Relaxed structures: P42/mnm MgF2(110) on P42/nmc ZrO2(100)

3 cells of MgF2(110) on 3 of ZrO2(100), with [1-10] along [011]; the film is strained by −1.3% and −3.4% in the plane and +1.0% along its normal. The learned potential PET-MAD placed the film on the substrate, for up to three pairs of terminations. DFT then relaxed up to 6 Å on each side of the interface, with the rest of the substrate held and the rest of the film rigid, and the same atoms of each slab alone.

The strained slab of P42/mnm MgF2(110) alone (72 F and 36 Mg atoms), relaxed in r2SCAN+rVV10:
108
Lattice="3.5958 5.2012 0 -7.1917 5.2012 0 0 0 33.6" pbc="T T F"
F 0.173 0.878 7.242
F -2.225 2.611 7.242
F -4.623 4.344 7.242
F 1.395 5.217 8.335
F -1.002 6.952 8.338
F -3.4 8.685 8.336
Mg -1.097 1.646 8.396
Mg -3.493 3.38 8.397
Mg -5.891 5.113 8.397
F -0.001 3.253 8.625
F -2.397 4.987 8.622
F -4.795 6.72 8.625
Mg 1.906 3.382 8.691
Mg -0.491 5.116 8.691
Mg -2.888 6.85 8.691
F 0.048 0.701 9.834
F -2.349 2.435 9.834
F -4.747 4.168 9.834
F 1.955 3.448 10.6
F -0.442 5.182 10.6
F -2.839 6.916 10.601
Mg 0.117 0.79 11.815
Mg -2.28 2.524 11.816
F -0.347 2.691 11.815
Mg -4.677 4.258 11.816
F -2.744 4.425 11.816
F -5.142 6.159 11.816
Mg 0.725 4.27 11.913
F 1.793 5.845 11.911
Mg -1.673 6.004 11.913
F -0.604 7.579 11.91
Mg -4.07 7.738 11.913
F -3.001 9.312 11.911
F 1.915 3.392 13.183
F -0.483 5.125 13.183
F -2.88 6.859 13.183
F 0.116 0.792 13.854
F -2.281 2.526 13.854
F -4.678 4.259 13.854
Mg -1.081 1.659 15.156
F -0.01 3.24 15.157
Mg -3.479 3.393 15.156
Mg 1.915 3.393 15.156
F -2.407 4.974 15.157
Mg -5.876 5.127 15.156
Mg -0.482 5.127 15.156
F 1.442 5.28 15.156
F -4.805 6.708 15.157
Mg -2.88 6.861 15.156
F -0.955 7.013 15.156
F -3.352 8.747 15.156
F 0.117 0.791 16.459
F -2.28 2.525 16.459
F -4.678 4.259 16.459
F 1.914 3.393 17.13
F -0.483 5.126 17.13
F -2.88 6.86 17.13
Mg 0.117 0.793 18.432
Mg -2.28 2.526 18.432
F -0.355 2.679 18.431
Mg -4.678 4.26 18.432
Mg 0.716 4.26 18.432
F -2.753 4.413 18.431
F 1.788 5.841 18.433
Mg -1.681 5.994 18.432
F -5.15 6.146 18.431
F -0.609 7.575 18.433
Mg -4.078 7.727 18.432
F -3.007 9.308 18.433
F 1.915 3.392 19.734
F -0.483 5.125 19.734
F -2.88 6.859 19.734
F 0.116 0.792 20.405
F -2.281 2.526 20.405
F -4.678 4.259 20.405
Mg -1.081 1.66 21.67
F -0.012 3.235 21.72
Mg -3.478 3.393 21.67
F -2.41 4.969 21.72
Mg -5.876 5.127 21.67
F 1.445 5.284 21.729
F -4.807 6.703 21.72
F -0.952 7.018 21.729
F -3.35 8.752 21.729
Mg 1.914 3.392 21.767
Mg -0.483 5.126 21.767
Mg -2.88 6.86 21.767
F 0.121 0.797 22.985
F -2.276 2.531 22.985
F -4.673 4.264 22.985
F 1.908 3.383 23.751
F -0.489 5.117 23.751
F -2.887 6.851 23.751
Mg 0.117 0.79 24.885
Mg -2.28 2.523 24.885
Mg -4.678 4.257 24.885
F -0.383 2.639 25.14
F -2.781 4.373 25.14
F 1.814 5.873 25.104
F -5.178 6.106 25.14
F -0.583 7.607 25.104
F -2.981 9.341 25.104
Mg 0.715 4.258 25.179
Mg -1.682 5.992 25.179
Mg -4.079 7.725 25.179
F 1.923 3.403 26.354
F -0.474 5.137 26.354
F -2.872 6.87 26.354
